Relaxed crystal structures

Sr2TeF2 (I4/mmm), relaxed in HSE06:
{"group": "I4/mmm", "cell": {"a": 4.159, "c": 13.246}, "sites": [["Sr", "4e", 0, 0, 0.3536], ["Te", "2a", 0, 0, 0], ["F", "4d", 0, 0.5, 0.25]]}

Na3TeF (Pm-3m), relaxed in HSE06:
{"group": "Pm-3m", "cell": {"a": 4.686}, "sites": [["Na", "3c", 0, 0.5, 0.5], ["Te", "1a", 0, 0, 0], ["F", "1b", 0.5, 0.5, 0.5]]}

AgZn2AlTe4 (I-4), relaxed in HSE06:
{"group": "I-4", "cell": {"a": 6.2, "c": 12.436}, "sites": [["Ag", "2a", 0, 0, 0], ["Zn", "2b", 0, 0, 0.5], ["Zn", "2c", 0, 0.5, 0.25], ["Al", "2d", 0, 0.5, 0.75], ["Te", "8g", 0.2616, 0.255, 0.1287]]}
